Relaxed structures from a DFT study of these cases:
- a Si dangling bond (backed by one Ge, one O and one Si) with added F near the interface of HfO2/SiO2 on Si0.5Ge0.5(001) strained to Si
- a Si dangling bond (backed by one Ge, one O and one Si) near the interface of HfO2/SiO2 on Si0.5Ge0.5(001) strained to Si

They can include metastable forms and reference structures, such as a clean host or a free molecule. Learned potentials proposed many of the starting structures, and made any amorphous part.

A periodic cell (FGe40H4Hf33O130Si82, net moment 1 μB), relaxed in HSE06:
290
Lattice="10.8885 0 0 0 10.8885 0 1.0953 -0.3708 38.3968" pbc="T T T"
O 2.867 2.757 0.002
Si 4.04 3.883 0.147
O 8.336 8.133 0.061
Si 9.476 9.287 0.131
Si 2.017 7.087 0.217
Si 4.078 9.462 0.226
Si 1.62 1.746 0.268
Si 7.237 6.978 0.35
Si 7.497 1.822 0.427
Si 9.131 3.621 0.444
Si 0.252 8.136 1.387
Si 2.858 0.109 1.49
Si 5.667 2.803 1.511
Ge 5.631 8.243 1.535
Si 8.486 0.055 1.565
Si 3.028 5.502 1.569
Ge 0.09 2.802 1.676
Si 8.338 5.424 1.682
Si 4.275 1.446 2.859
Si 9.847 6.802 2.869
Ge 1.548 9.535 2.872
Ge 7.037 9.616 2.95
Ge 1.56 4.21 2.983
Ge 4.329 6.853 3.015
Ge 9.758 1.33 3.109
Ge 6.941 4.114 3.067
Si 8.49 8.177 4.208
Si 5.586 0.096 4.288
Si 2.937 2.762 4.295
Si 2.921 8.227 4.334
Si 8.366 2.75 4.421
Si 0.177 5.505 4.409
Ge 0.272 -0.035 4.455
Ge 5.636 5.509 4.5
Ge 7.212 6.853 5.699
Si 4.221 9.658 5.668
Ge 1.629 1.429 5.809
Ge 6.995 1.358 5.768
Ge 4.204 4.098 5.811
Si 9.724 4.109 5.804
Ge 1.582 6.854 5.768
Ge 9.683 9.514 5.792
Ge 6.223 8.843 6.61
Si 2.945 0.018 7.198
Si 8.413 0.075 7.199
Ge 5.62 2.728 7.188
Si 11.073 2.75 7.188
Si 8.389 5.446 7.215
Si 2.86 5.458 7.205
Ge 11.07 8.16 7.212
F 5.293 7.326 8.079
Ge 4.273 1.367 8.635
Si 9.748 1.401 8.58
Ge 1.54 4.088 8.605
Ge 6.976 4.104 8.622
Ge 1.57 9.538 8.609
Si 7.143 9.656 8.626
Ge 9.693 6.807 8.652
Si 4.084 6.544 8.858
Ge 5.695 -0.003 10.018
Si 10.999 -0.037 9.971
Si 8.345 2.689 9.975
Si 2.935 2.768 10.016
Si 8.328 8.198 10.018
Ge 11.06 5.426 10.075
Si 2.887 8.152 10.052
Si 5.554 5.284 10.151
Ge 1.539 1.332 11.259
Ge 9.61 4.052 11.427
Ge 6.941 6.788 11.386
Ge 4.316 9.493 11.415
Si 9.67 9.513 11.448
Ge 7.03 1.368 11.507
Ge 1.549 6.821 11.487
Si 4.259 3.991 11.566
Si 2.94 0.062 12.659
Ge 11.033 2.613 12.716
Si 8.288 5.461 12.82
Si 11.024 8.173 12.837
Si 8.329 -0.078 12.918
Si 2.958 5.473 12.857
Ge 5.66 8.144 12.928
Si 5.622 2.668 12.95
Ge 1.53 4.041 14.04
Ge 1.619 9.585 14.046
Si 4.237 1.256 14.213
Si 9.669 6.799 14.186
Ge 9.731 1.259 14.268
Ge 6.96 4.109 14.32
Ge 4.196 6.848 14.394
Ge 7.023 9.495 14.487
Si 2.625 2.479 15.393
Si 10.878 5.198 15.361
Si 0.54 0.167 15.523
Si 8.69 2.96 15.501
Si 3.254 8.752 15.546
Si 5.046 10.382 15.552
Si 5.837 5.749 15.67
Si 8.243 7.81 15.786
O 1.546 1.38 15.937
O 9.798 4.086 15.958
O 7.036 6.765 16.099
H 0.737 5.849 16.456
O 3.078 3.28 16.732
O 8.142 2.204 16.836
H 5.295 -0.043 16.947
O 11.206 10.241 16.928
O 2.488 8.649 17.02
O 5.122 5.385 17.08
O 8.94 8.047 17.261
Si 1.292 9.347 17.885
Si 7.864 2.709 18.345
Si 2.597 3.353 18.275
O 6.478 3.537 18.274
O 10.05 5.893 18.334
O 1.079 3.961 18.385
Si 5.311 4.63 18.483
Si 9.804 7.481 18.523
O 11.238 8.224 18.559
O 9.239 3.455 18.813
O 2.674 1.873 18.889
O 3.822 4.182 18.968
Si 10.518 4.471 18.972
O 1.976 10.236 19.049
O 7.477 1.479 19.289
O 5.93 5.568 19.645
Si 2.076 0.746 19.861
O 9.024 7.737 19.949
O 11.464 1.261 20.226
O 6.681 10.064 20.305
O 10.739 4.702 20.543
Si 7.547 0.534 20.581
O 9.14 0.249 20.776
O 2.946 0.592 21.204
Si 6.394 5.183 21.15
Si 10.399 1.025 21.39
O 7.837 4.529 21.413
Si 9.215 7.982 21.545
Hf 6.014 8.792 21.634
O 5.295 4.155 21.784
O 6.394 6.657 21.844
O 10.382 8.936 21.927
O 7.087 1.202 21.967
O 3.269 5.762 22.003
O 10.044 2.409 22.231
Hf 9.729 4.46 22.155
O 4.168 8.232 22.206
O 9.333 6.57 22.392
O 7.874 8.556 22.368
O 2.865 3.153 22.513
Si 3.902 4.372 22.535
O 1.575 7.703 22.482
O 11.048 0.273 22.67
Si 3.035 7.192 22.702
O 5.429 10.261 22.908
Hf 3.154 1.039 23.117
O 11.293 4.807 23.477
Hf 0.713 9.235 23.455
O 2.608 9.96 23.613
Hf 7.6 6.64 23.658
Hf 6.595 0.85 23.857
O 4.911 1.945 23.904
O 1.596 1.82 24.051
O 3.855 4.607 24.187
O 6.488 5.016 24.154
Hf 10.45 1.544 24.285
O 8.421 1.988 24.332
O 8.872 4.871 24.275
O 3.37 7.218 24.373
O 5.899 7.617 24.372
Hf 1.857 3.832 24.506
Hf 4.46 9.198 24.456
O 11.48 7.831 24.988
Hf 10.444 6.036 25.059
O 8.751 7.448 25.11
O 10.655 10.611 25.065
O 6.235 10.16 25.225
Hf 7.516 3.613 25.343
Hf 5.061 5.926 25.318
O 3.728 0.339 25.388
O 11.021 3.071 25.588
O 1.395 5.489 25.783
O 6.592 1.682 25.858
Hf 4.556 2.198 26.035
O 2.73 3.009 26.22
O 5.603 4.015 26.26
Hf 2.174 7.322 26.337
O 3.727 8.781 26.354
O 6.72 6.274 26.653
O 3.774 6.035 26.835
O 8.625 9.775 26.849
O 9.808 6.003 26.934
Hf 6.841 -0.238 27.085
Hf 8.322 7.588 27.109
Hf 10.545 10.43 27.118
O 1.474 0.777 27.181
O 8.007 3.761 27.235
O 1.3 9.126 27.198
Hf 3.037 10.477 27.235
O 9.949 1.46 27.368
Hf 0.958 2.715 27.489
O 4.711 0.901 27.671
O 6.526 8.825 27.885
Hf 6.533 4.925 28.223
O 9.997 7.943 28.343
O 1.963 6.907 28.392
O 7.282 1.147 28.509
O 10.408 3.92 28.526
O 2.264 3.792 28.644
Hf 8.895 2.504 28.704
O 4.931 3.685 28.793
Hf 3.401 5.475 28.817
O 8.047 6.183 28.87
Hf 9.979 5.864 29.072
O 5.242 6.401 29.17
O 2.792 9.725 29.196
O 10.643 10.335 29.197
Hf 0.854 8.517 29.301
Hf 5.619 1.89 29.527
O 0.947 1.874 29.68
O 7.322 3.475 29.733
Hf 5.796 8.338 29.715
O 5.43 10.489 29.968
O 3.756 1.514 30.221
O 11.088 6.944 30.434
Hf 2.382 2.976 30.525
O 9.293 1.88 30.591
O 2.922 5.111 30.699
O 7.407 8.223 30.698
Hf 3.635 10.373 30.842
Hf 10.918 0.493 30.908
O 9.568 4.657 31.074
O 4.438 8.488 31.212
O 0.928 9.365 31.207
O 5.878 2.506 31.564
Hf 7.954 3.25 31.722
O 1.972 0.855 31.923
O 1.09 3.694 31.98
Si 10.611 4.501 32.286
Si 7.744 8.416 32.263
O 3.534 3.393 32.385
O 7.107 4.931 32.415
O 9.202 7.855 32.522
Hf 11.191 7.87 32.465
O 9.905 0.106 32.601
O 2.429 7.219 32.576
O 7.494 9.959 32.643
Si 4.855 2.606 32.834
Hf 2.543 5.195 32.779
O 11.27 5.816 32.934
O 7.838 1.714 32.95
O 3.245 9.848 33.012
O 6.538 7.598 33.079
Si 8.436 0.257 33.247
O 4.28 1.126 33.199
Si 2.773 0.48 33.31
O 4.766 5.961 33.271
Hf 4.091 7.96 33.275
O 9.807 3.586 33.392
Si 6.414 5.95 33.422
O 5.457 3.319 34.168
O 11.22 8.717 34.256
O 1.952 0.784 34.628
O 2.467 5.226 34.737
O 7.223 5.857 34.835
O 8.285 0.078 34.869
Si 10.019 3.436 35.051
O 3.451 7.64 35.129
O 11.54 2.88 35.403
O 3.513 2.54 35.647
O 8.822 2.513 35.576
O 9.673 4.916 35.582
O 9.3 7.466 35.575
Si 5.136 2.805 35.697
Si 10.791 8.148 35.693
O 6.226 1.586 35.836
Si 1.987 1.952 35.762
Si 8.528 6.062 35.792
Si 2.483 6.477 35.755
Si 7.835 1.255 35.877
O 11.869 7.003 36.062
O 5.46 3.812 36.938
O 10.838 9.231 36.932
O 1.911 1.25 37.217
O 2.926 5.912 37.212
O 7.927 5.974 37.296
O 8.166 0.799 37.379
H 5.789 9.656 37.394
H 10.693 3.673 37.507
O 4.079 7.96 38.185

A periodic cell (FGe40H4Hf33O130Si82, charge -1), relaxed in HSE06:
290
Lattice="10.8885 0 0 0 10.8885 0 1.0953 -0.3708 38.3968" pbc="T T T"
O 8.306 8.099 0.039
Si 4.022 3.834 0.168
Si 9.45 9.246 0.15
Si 4.02 9.416 0.236
Si 1.597 1.714 0.271
Si 1.956 7.039 0.253
Si 7.466 1.785 0.45
Si 7.203 6.951 0.35
Si 9.095 3.589 0.455
Si 0.188 8.087 1.448
Si 2.824 0.074 1.5
Ge 5.588 8.2 1.532
Si 8.461 0.014 1.575
Si 5.625 2.728 1.552
Si 3.01 5.462 1.574
Ge 0.069 2.776 1.668
Si 8.29 5.393 1.685
Si 4.237 1.36 2.92
Si 9.744 6.768 2.941
Ge 1.526 9.504 2.885
Ge 7.001 9.573 2.948
Ge 1.538 4.176 2.983
Ge 4.306 6.809 3.029
Ge 9.749 1.295 3.099
Ge 6.903 4.074 3.066
Si 5.574 0.003 4.342
Si 2.906 2.729 4.313
Si 8.369 8.144 4.305
Si 2.909 8.203 4.339
Si 8.347 2.715 4.391
Si 0.155 5.476 4.409
Ge 5.607 5.454 4.515
Ge 0.246 10.82 4.462
Ge 6.989 1.332 5.74
Ge 1.568 6.832 5.749
Ge 1.601 1.396 5.817
Ge 4.169 4.059 5.829
Si 9.691 4.08 5.769
Ge 7.047 6.853 5.837
Si 4.258 9.523 5.757
Ge 9.664 9.477 5.799
Si 2.936 -0.031 7.178
Si 8.346 0.005 7.173
Ge 5.628 2.677 7.184
Si 10.997 2.709 7.166
Si 8.389 5.429 7.202
Si 2.858 5.49 7.213
Ge 11.069 8.14 7.215
Si 5.597 8.192 7.194
Ge 4.259 1.29 8.618
Si 9.683 1.34 8.576
Ge 1.435 4.1 8.554
Ge 6.997 4.101 8.608
Si 4.263 6.826 8.591
Ge 1.544 9.55 8.613
Ge 7.019 9.528 8.586
Ge 9.679 6.806 8.653
F 4.131 4.038 8.838
Si 3.076 2.954 9.845
Ge 5.676 -0.006 10.046
Si 11.033 0.019 9.987
Si 8.346 2.696 9.972
Si 5.592 5.457 10.019
Si 2.945 8.184 9.979
Si 8.37 8.218 10.04
Ge 11.042 5.439 10.072
Ge 1.641 1.463 11.143
Ge 9.616 4.058 11.433
Ge 1.597 6.845 11.425
Ge 6.986 6.82 11.383
Ge 4.294 9.513 11.435
Si 9.704 9.565 11.437
Ge 7.025 1.396 11.499
Si 4.317 4.137 11.536
Si 2.915 0.124 12.618
Ge 11.082 2.618 12.669
Si 8.306 5.483 12.821
Si 11.063 8.197 12.796
Si 8.345 -0.04 12.908
Si 5.632 2.751 12.915
Si 2.978 5.526 12.859
Ge 5.681 8.17 12.916
Ge 1.54 4.074 14.014
Ge 1.63 9.628 14.025
Si 4.242 1.312 14.157
Ge 9.76 1.304 14.244
Si 9.701 6.83 14.164
Ge 6.982 4.138 14.321
Ge 4.214 6.896 14.396
Ge 7.036 9.535 14.473
Si 10.899 5.228 15.347
Si 2.637 2.512 15.365
Si 0.553 0.202 15.507
Si 8.719 2.998 15.488
Si 3.278 8.812 15.523
Si 5.06 10.451 15.515
Si 5.86 5.786 15.656
Si 8.263 7.845 15.762
O 1.57 1.407 15.932
O 9.822 4.123 15.973
O 7.063 6.795 16.099
H 0.761 5.874 16.446
O 3.098 3.301 16.72
O 8.173 2.234 16.831
H 5.299 0.041 16.909
O 11.219 10.286 16.927
O 2.512 8.7 17.008
O 5.159 5.409 17.079
O 8.959 8.073 17.252
Si 1.309 9.382 17.863
Si 7.889 2.727 18.334
Si 2.618 3.375 18.255
O 6.496 3.545 18.297
O 10.072 5.92 18.344
O 1.1 3.982 18.388
Si 5.331 4.646 18.47
Si 9.826 7.51 18.503
O 11.258 8.255 18.55
O 9.255 3.479 18.826
O 2.691 1.9 18.891
O 3.841 4.201 18.96
Si 10.538 4.492 18.961
O 1.986 10.256 19.051
O 7.517 1.491 19.285
O 5.942 5.581 19.648
Si 2.089 0.769 19.847
O 9.049 7.761 19.945
O 0.589 1.284 20.227
O 6.699 10.079 20.306
O 10.757 4.715 20.541
Si 7.566 0.55 20.575
O 9.155 0.255 20.796
Si 6.401 5.189 21.147
O 2.956 0.612 21.199
Si 10.419 1.037 21.389
O 7.845 4.541 21.428
Si 9.227 7.99 21.539
Hf 6.028 8.797 21.617
O 5.303 4.16 21.787
O 6.395 6.66 21.85
O 7.095 1.218 21.962
O 3.279 5.772 22.005
O 10.383 8.947 21.95
Hf 9.745 4.471 22.142
O 10.059 2.417 22.239
O 4.183 8.241 22.222
O 9.345 6.578 22.39
O 7.879 8.556 22.361
O 2.867 3.166 22.516
Si 3.91 4.38 22.533
O 1.587 7.715 22.483
O 11.078 0.286 22.667
Si 3.046 7.2 22.705
O 5.453 10.258 22.903
Hf 3.156 1.048 23.106
O 11.302 4.815 23.48
Hf 0.726 9.245 23.458
O 2.624 9.97 23.613
Hf 7.608 6.638 23.651
Hf 6.605 0.856 23.847
O 4.915 1.943 23.901
O 1.608 1.829 24.058
O 3.865 4.613 24.187
O 6.497 5.016 24.159
Hf 10.461 1.552 24.281
O 8.43 1.99 24.334
O 8.88 4.876 24.279
O 3.377 7.221 24.377
O 5.911 7.614 24.383
Hf 4.476 9.2 24.45
Hf 1.867 3.839 24.507
O 11.49 7.837 24.991
Hf 10.451 6.042 25.058
O 8.756 7.449 25.111
O 10.663 10.618 25.063
O 6.247 10.164 25.221
Hf 7.526 3.616 25.343
Hf 5.071 5.927 25.322
O 3.739 0.341 25.398
O 11.028 3.074 25.59
O 1.402 5.494 25.787
O 6.599 1.685 25.855
Hf 4.564 2.195 26.034
O 2.74 3.013 26.222
O 5.612 4.015 26.264
Hf 2.185 7.325 26.338
O 3.737 8.783 26.353
O 6.727 6.274 26.66
O 3.782 6.034 26.837
O 8.635 9.773 26.85
O 9.814 6.004 26.934
Hf 6.852 -0.237 27.081
Hf 8.329 7.585 27.11
Hf 10.555 10.431 27.116
O 1.484 0.777 27.181
O 8.014 3.76 27.238
O 1.309 9.126 27.201
Hf 3.048 10.476 27.239
O 9.957 1.459 27.37
Hf 0.965 2.714 27.489
O 4.722 0.902 27.674
O 6.53 8.83 27.886
Hf 6.539 4.921 28.226
O 10.002 7.94 28.348
O 1.974 6.909 28.395
O 7.29 1.145 28.508
O 10.415 3.918 28.526
O 2.269 3.792 28.644
Hf 8.902 2.502 28.707
O 4.937 3.686 28.797
Hf 3.407 5.473 28.82
O 8.053 6.179 28.873
Hf 9.984 5.861 29.075
O 5.247 6.401 29.172
O 2.799 9.725 29.203
O 10.65 10.332 29.195
Hf 0.859 8.513 29.306
Hf 5.626 1.887 29.53
O 0.95 1.871 29.678
O 7.328 3.469 29.735
Hf 5.796 8.338 29.716
O 5.438 10.492 29.976
O 3.759 1.513 30.216
O 11.096 6.935 30.433
Hf 2.385 2.974 30.526
O 9.3 1.874 30.591
O 2.925 5.106 30.7
O 7.407 8.215 30.696
Hf 3.643 10.373 30.85
Hf 10.922 0.487 30.909
O 9.571 4.651 31.073
O 4.442 8.486 31.216
O 0.921 9.357 31.211
O 5.879 2.501 31.567
Hf 7.958 3.241 31.728
O 1.974 0.845 31.917
O 1.091 3.686 31.981
Si 10.611 4.492 32.289
Si 7.744 8.403 32.263
O 3.535 3.385 32.383
O 7.101 4.923 32.406
O 9.201 7.837 32.513
Hf 11.19 7.863 32.477
O 9.906 0.098 32.597
O 2.427 7.213 32.581
O 7.498 9.946 32.641
Si 4.855 2.598 32.838
Hf 2.545 5.186 32.786
O 7.836 1.697 32.942
O 11.271 5.807 32.935
O 3.24 9.838 33.015
O 6.536 7.587 33.076
Si 8.438 0.244 33.25
O 4.278 1.112 33.184
Si 2.769 0.471 33.309
O 4.761 5.952 33.263
Hf 4.086 7.951 33.289
O 9.8 3.574 33.387
Si 6.409 5.938 33.419
O 5.451 3.306 34.175
O 11.201 8.714 34.261
O 1.94 0.774 34.618
O 2.475 5.208 34.738
O 7.214 5.84 34.827
O 8.287 0.064 34.867
Si 10.011 3.42 35.055
O 3.449 7.614 35.135
O 11.533 2.866 35.394
O 3.505 2.519 35.635
O 8.81 2.496 35.564
O 9.662 4.902 35.572
O 9.286 7.449 35.565
Si 5.129 2.78 35.707
Si 10.776 8.13 35.7
O 6.217 1.555 35.816
Si 1.978 1.933 35.765
Si 8.515 6.045 35.795
Si 2.474 6.454 35.767
Si 7.828 1.235 35.882
O 11.853 6.976 36.029
O 10.835 9.195 36.947
O 5.46 3.77 36.953
O 1.897 1.218 37.206
O 2.884 5.884 37.226
O 7.904 5.947 37.286
O 8.15 0.784 37.38
H 5.711 9.59 37.381
H 10.632 3.62 37.501
O 3.988 7.935 38.214
O 3.941 2.347 38.377
